Relaxed structures: P21/m HfTe3(001) on P4/nmm ZrSiSe(001)

6 cells of HfTe3(001) on 10 of ZrSiSe(001), with [100] along [130]; the film is strained by −3.2% and −3.3% in the plane and +2.3% along its normal. The learned potential PET-MAD placed the film on the substrate, for up to three pairs of terminations. DFT then relaxed up to 6 Å on each side of the interface, with the rest of the substrate held and the rest of the film rigid, and the same atoms of each slab alone.

The interface (24 Hf, 40 Se, 40 Si, 72 Te and 40 Zr atoms), relaxed in r2SCAN+rVV10:
216
Lattice="3.6095 10.8286 0 -10.8286 3.6095 0 0 0 50.4" pbc="T T F"
Se -9.026 3.612 7.337
Se -5.417 3.612 7.337
Se -1.807 3.612 7.337
Se -9.026 7.221 7.337
Se -5.417 7.221 7.337
Se -1.807 7.221 7.337
Se 1.802 7.221 7.337
Se -5.417 10.831 7.337
Se -1.807 10.831 7.337
Se 1.802 10.831 7.337
Zr -3.612 1.806 8.466
Zr -0.002 1.806 8.466
Zr -7.221 5.416 8.466
Zr -3.612 5.416 8.466
Zr -0.002 5.416 8.466
Zr -7.221 9.025 8.466
Zr -3.612 9.025 8.466
Zr -0.002 9.025 8.466
Zr -7.221 12.635 8.466
Zr -3.612 12.635 8.466
Si -0.002 0.001 10.61
Si -1.808 1.804 10.611
Si -7.221 3.61 10.61
Si -3.612 3.61 10.61
Si -0.002 3.61 10.61
Si -9.028 5.413 10.611
Si -5.418 5.413 10.611
Si -1.808 5.413 10.611
Si 1.801 5.413 10.611
Si -7.221 7.22 10.61
Si -3.612 7.22 10.61
Si -0.003 7.22 10.61
Si -5.418 9.023 10.611
Si -1.808 9.023 10.611
Si 1.801 9.023 10.611
Si -7.221 10.829 10.61
Si -3.612 10.829 10.61
Si -0.002 10.829 10.61
Si -5.418 12.632 10.611
Si -1.808 12.632 10.611
Zr -9.024 3.61 12.762
Zr -5.414 3.61 12.762
Zr -1.805 3.61 12.762
Zr -9.024 7.219 12.762
Zr -5.414 7.219 12.762
Zr -1.805 7.219 12.762
Zr 1.805 7.219 12.762
Zr -5.414 10.829 12.762
Zr -1.805 10.829 12.762
Zr 1.805 10.829 12.762
Se -3.609 1.805 13.796
Se 0 1.805 13.796
Se -7.219 5.414 13.796
Se -3.609 5.414 13.796
Se 0 5.414 13.796
Se -7.219 9.024 13.796
Se -3.609 9.024 13.796
Se 0 9.024 13.796
Se -7.219 12.633 13.796
Se -3.61 12.633 13.796
Se -9.024 3.61 15.96
Se -5.414 3.61 15.96
Se -1.805 3.61 15.96
Se -9.024 7.219 15.96
Se -5.414 7.219 15.96
Se -1.805 7.219 15.96
Se 1.805 7.219 15.96
Se -5.414 10.829 15.96
Se -1.805 10.829 15.96
Se 1.805 10.829 15.96
Zr -3.609 1.805 16.994
Zr 0 1.805 16.994
Zr -7.219 5.414 16.994
Zr -3.609 5.414 16.994
Zr 0 5.414 16.994
Zr -7.219 9.024 16.994
Zr -3.609 9.024 16.994
Zr 0 9.024 16.994
Zr -7.219 12.633 16.994
Zr -3.61 12.633 16.994
Si -5.416 1.807 19.15
Si -1.803 5.411 19.15
Si -3.609 7.217 19.148
Si 0 7.218 19.146
Si -9.022 9.02 19.149
Si -5.414 9.023 19.147
Si -1.805 9.024 19.147
Si 1.803 9.027 19.148
Si -7.219 10.829 19.145
Si -3.611 10.83 19.147
Si -0.002 10.831 19.15
Si -5.416 12.637 19.149
Si -0.002 0.003 19.152
Si -1.806 1.807 19.152
Si -7.22 3.61 19.153
Si -3.608 3.609 19.153
Si 0.001 3.607 19.153
Si -9.024 5.413 19.152
Si -5.413 5.412 19.15
Si -7.218 7.216 19.151
Zr -9.028 3.612 21.298
Zr -5.415 3.61 21.293
Zr -1.801 3.608 21.3
Zr -9.021 7.213 21.294
Zr -5.409 7.213 21.288
Zr -1.803 7.216 21.285
Zr 1.806 7.218 21.28
Zr -5.415 10.831 21.284
Zr -1.81 10.834 21.286
Zr 1.801 10.834 21.292
Se -3.625 1.812 22.427
Se -0.002 1.804 22.441
Se -7.208 5.408 22.429
Se -3.593 5.418 22.419
Se 0.021 5.408 22.403
Se -7.206 9.027 22.397
Se -3.607 9.023 22.39
Se -0.009 9.02 22.391
Se -7.238 12.64 22.395
Se -3.627 12.63 22.414
Te -2.32 1 25.918
Te -5.928 2.215 25.942
Te -9.539 3.419 25.89
Te -1.456 3.789 25.874
Te -5.065 4.994 25.929
Te -8.673 6.207 25.902
Te -0.595 6.445 25.936
Te -4.2 7.648 25.926
Te -3.198 10.396 25.925
Te -6.806 11.596 25.93
Te -7.811 8.857 25.995
Te 0.411 9.184 25.995
Hf 0.781 4.504 27.684
Hf -2.822 5.711 27.679
Hf -6.431 6.916 27.691
Hf 2.654 9.923 27.688
Hf -0.962 11.122 27.696
Hf -4.571 12.326 27.68
Te -0.086 1.799 28.841
Te -3.692 3.003 28.844
Te -7.309 4.205 28.843
Te 1.717 7.212 28.849
Te -1.896 8.415 28.847
Te -5.498 9.62 28.846
Te -1.006 5.112 29.883
Te -4.611 6.316 29.884
Te -8.225 7.518 29.886
Te 0.832 10.52 29.888
Te -2.783 11.722 29.885
Te -6.387 12.925 29.884
Hf -1.891 2.4 31.059
Hf -5.501 3.603 31.059
Hf -9.11 4.806 31.059
Hf -0.086 7.814 31.059
Hf -3.696 9.018 31.059
Hf -7.305 10.221 31.059
Te -0.536 0.485 32.798
Te -4.145 1.688 32.798
Te -7.755 2.892 32.798
Te 0.367 3.132 32.755
Te -3.243 4.335 32.755
Te -6.852 5.539 32.755
Te 1.269 5.899 32.798
Te -2.341 7.103 32.798
Te -5.95 8.306 32.798
Te 2.171 8.547 32.755
Te -1.438 9.75 32.755
Te -5.048 10.953 32.755
Te -1.872 2.472 36.248
Te -5.482 3.675 36.248
Te -9.091 4.879 36.248
Te -0.98 5.124 36.207
Te -4.589 6.327 36.207
Te -8.199 7.53 36.207
Te -0.068 7.886 36.248
Te -3.677 9.09 36.248
Te -7.287 10.293 36.248
Te 0.825 10.538 36.207
Te -2.785 11.741 36.207
Te -6.394 12.944 36.207
Hf 0.385 3.207 37.943
Hf -3.225 4.41 37.943
Hf -6.834 5.613 37.943
Hf 2.189 8.621 37.943
Hf -1.42 9.824 37.943
Hf -5.03 11.028 37.943
Te -0.52 0.499 39.136
Te -4.13 1.702 39.136
Te -7.739 2.906 39.136
Te 1.285 5.914 39.136
Te -2.325 7.117 39.136
Te -5.934 8.32 39.136
Te -1.42 3.812 40.167
Te -5.029 5.015 40.167
Te -8.639 6.218 40.167
Te 0.385 9.226 40.167
Te -3.225 10.429 40.167
Te -6.834 11.633 40.167
Hf -2.323 1.102 41.359
Hf -5.932 2.305 41.359
Hf -9.542 3.508 41.359
Hf -0.518 6.516 41.359
Hf -4.127 7.719 41.359
Hf -7.737 8.922 41.359
Te -0.074 1.844 43.051
Te -3.684 3.047 43.051
Te -7.293 4.251 43.051
Te 0.846 4.579 43.078
Te -2.763 5.782 43.078
Te -6.373 6.985 43.078
Te 1.73 7.258 43.051
Te -1.879 8.462 43.051
Te -5.489 9.665 43.051
Te 2.651 9.993 43.078
Te -0.958 11.196 43.078
Te -4.568 12.4 43.078

The strained slab of P21/m HfTe3(001) alone (24 Hf and 72 Te atoms), relaxed in r2SCAN+rVV10:
96
Lattice="3.6095 10.8286 0 -10.8286 3.6095 0 0 0 30.24" pbc="T T F"
Te -9.576 3.431 6.548
Te -1.421 3.784 6.532
Te -5.03 4.989 6.53
Te -8.64 6.19 6.535
Te -7.771 8.845 6.548
Te 0.384 9.199 6.532
Te -3.225 10.402 6.531
Te -6.836 11.604 6.535
Te -2.357 1.025 6.551
Te -5.965 2.23 6.553
Te -0.552 6.44 6.551
Te -4.161 7.643 6.552
Hf 0.817 4.507 8.296
Hf -2.792 5.71 8.296
Hf -6.402 6.913 8.296
Hf 2.622 9.921 8.296
Hf -0.987 11.124 8.296
Hf -4.597 12.328 8.297
Te -0.086 1.799 9.465
Te -3.695 3.002 9.465
Te -7.305 4.205 9.465
Te 1.719 7.213 9.465
Te -1.89 8.417 9.465
Te -5.5 9.62 9.465
Te -0.987 5.108 10.499
Te -4.597 6.312 10.499
Te -8.207 7.515 10.499
Te 0.817 10.523 10.499
Te -2.792 11.726 10.499
Te -6.402 12.929 10.499
Hf -1.89 2.401 11.676
Hf -5.5 3.604 11.676
Hf -9.109 4.807 11.676
Hf -0.085 7.815 11.676
Hf -3.695 9.018 11.676
Hf -7.304 10.221 11.676
Te -0.535 0.486 13.415
Te -4.144 1.689 13.415
Te -7.754 2.892 13.415
Te 0.368 3.133 13.373
Te -3.242 4.336 13.373
Te -6.851 5.539 13.373
Te 1.27 5.9 13.415
Te -2.339 7.103 13.415
Te -5.949 8.306 13.415
Te 2.173 8.547 13.373
Te -1.437 9.75 13.373
Te -5.046 10.954 13.373
Te -0.979 5.124 16.824
Te -4.588 6.327 16.824
Te -8.198 7.531 16.824
Te 0.826 10.539 16.824
Te -2.784 11.742 16.824
Te -6.393 12.945 16.824
Te -1.871 2.473 16.865
Te -5.481 3.676 16.865
Te -9.09 4.879 16.865
Te -0.066 7.887 16.865
Te -3.676 9.09 16.865
Te -7.285 10.293 16.865
Hf 0.386 3.208 18.561
Hf -3.224 4.411 18.561
Hf -6.833 5.614 18.561
Hf 2.191 8.622 18.561
Hf -1.419 9.825 18.561
Hf -5.028 11.028 18.561
Te -0.519 0.5 19.753
Te -4.128 1.703 19.753
Te -7.738 2.906 19.753
Te 1.286 5.914 19.753
Te -2.324 7.117 19.753
Te -5.933 8.321 19.753
Te -1.419 3.813 20.784
Te -5.028 5.016 20.784
Te -8.638 6.219 20.784
Te 0.386 9.227 20.784
Te -3.223 10.43 20.784
Te -6.833 11.633 20.784
Hf -2.322 1.102 21.976
Hf -5.931 2.305 21.976
Hf -9.541 3.509 21.976
Hf -0.517 6.516 21.976
Hf -4.126 7.72 21.976
Hf -7.736 8.923 21.976
Te -0.073 1.845 23.668
Te -3.683 3.048 23.668
Te -7.292 4.251 23.668
Te 0.848 4.58 23.695
Te -2.762 5.783 23.695
Te -6.372 6.986 23.695
Te 1.732 7.259 23.668
Te -1.878 8.462 23.668
Te -5.487 9.665 23.668
Te 2.652 9.994 23.695
Te -0.957 11.197 23.695
Te -4.567 12.4 23.695
